Relaxed structures from a DFT study of the reaction Ru(cymene)(chd)* → Ru(cyclo[CH2CHCHCHCHCH])(cymene)* + H* on Ru(0001) precovered with 10.1 H per nm²

They can include metastable forms and reference structures, such as a clean host or a free molecule. Learned potentials proposed many of the starting structures, and made any amorphous part.

A slab (H16Ru100), relaxed in rev-vdW-DF2 with the first 50 atoms held:
116
Lattice="13.5531 0 0 -6.7765 11.7373 0 0 0 27.5" pbc="T T F"
Ru 0 1.565 6
Ru 2.711 1.565 6
Ru 5.421 1.565 6
Ru 8.132 1.565 6
Ru 10.842 1.565 6
Ru -1.355 3.912 6
Ru 1.355 3.912 6
Ru 4.066 3.912 6
Ru 6.777 3.912 6
Ru 9.487 3.912 6
Ru -2.711 6.26 6
Ru 0 6.26 6
Ru 2.711 6.26 6
Ru 5.421 6.26 6
Ru 8.132 6.26 6
Ru -4.066 8.607 6
Ru -1.355 8.607 6
Ru 1.355 8.607 6
Ru 4.066 8.607 6
Ru 6.776 8.607 6
Ru -5.421 10.955 6
Ru -2.711 10.955 6
Ru 0 10.955 6
Ru 2.711 10.955 6
Ru 5.421 10.955 6
Ru 1.355 0.782 8.138
Ru 4.066 0.782 8.138
Ru 6.777 0.782 8.138
Ru 9.487 0.782 8.138
Ru 12.198 0.782 8.138
Ru 0 3.13 8.138
Ru 2.711 3.13 8.138
Ru 5.421 3.13 8.138
Ru 8.132 3.13 8.138
Ru 10.843 3.13 8.138
Ru -1.355 5.477 8.138
Ru 1.355 5.477 8.138
Ru 4.066 5.477 8.138
Ru 6.777 5.477 8.138
Ru 9.487 5.477 8.138
Ru -2.711 7.825 8.138
Ru 0 7.825 8.138
Ru 2.711 7.825 8.138
Ru 5.421 7.825 8.138
Ru 8.132 7.825 8.138
Ru -4.066 10.172 8.138
Ru -1.355 10.172 8.138
Ru 1.355 10.172 8.138
Ru 4.066 10.172 8.138
Ru 6.777 10.172 8.138
Ru -0.001 1.561 10.251
Ru 2.716 1.563 10.26
Ru 5.427 1.563 10.255
Ru 8.128 1.568 10.26
Ru 10.838 1.567 10.266
Ru -1.353 3.909 10.263
Ru 1.356 3.911 10.267
Ru 4.069 3.91 10.273
Ru 6.783 3.909 10.259
Ru 9.488 3.913 10.267
Ru -2.712 6.259 10.262
Ru -0.001 6.26 10.269
Ru 2.714 6.258 10.269
Ru 5.425 6.258 10.269
Ru 8.135 6.258 10.257
Ru -4.064 8.607 10.254
Ru -1.358 8.608 10.274
Ru 1.355 8.605 10.27
Ru 4.068 8.606 10.269
Ru 6.78 8.607 10.27
Ru -5.424 10.957 10.267
Ru -2.711 10.953 10.252
Ru -0.001 10.956 10.259
Ru 2.713 10.956 10.262
Ru 5.421 10.957 10.269
Ru 6.789 0.786 12.323
Ru 9.467 0.808 12.341
Ru -0.01 3.112 12.343
Ru 8.151 3.121 12.327
Ru 10.835 3.138 12.328
Ru 9.488 5.465 12.328
Ru 1.343 0.819 12.363
Ru 4.082 0.788 12.36
Ru 12.191 0.826 12.367
Ru 2.692 3.117 12.368
Ru 5.456 3.11 12.364
Ru -1.39 5.456 12.364
Ru 1.354 5.455 12.394
Ru 4.077 5.472 12.393
Ru 6.81 5.458 12.362
Ru -2.727 7.791 12.367
Ru 0.001 7.822 12.39
Ru 2.706 7.824 12.393
Ru 5.423 7.825 12.395
Ru 8.154 7.795 12.364
Ru -4.052 10.16 12.384
Ru -1.336 10.205 12.363
Ru 1.341 10.201 12.362
Ru 4.051 10.184 12.393
Ru 6.778 10.172 12.393
H -0.001 0.049 13.417
H 2.726 0.006 13.396
H 10.823 0.046 13.412
H 4.092 2.31 13.418
H -0.032 4.656 13.417
H 2.697 4.673 13.431
H 5.471 4.662 13.419
H -1.401 7.016 13.425
H 1.349 7.036 13.432
H 4.072 7.043 13.434
H 6.821 7.016 13.421
H -5.396 9.383 13.415
H -2.722 9.406 13.409
H -0.009 9.447 13.431
H 2.701 9.421 13.424
H 5.421 9.399 13.43
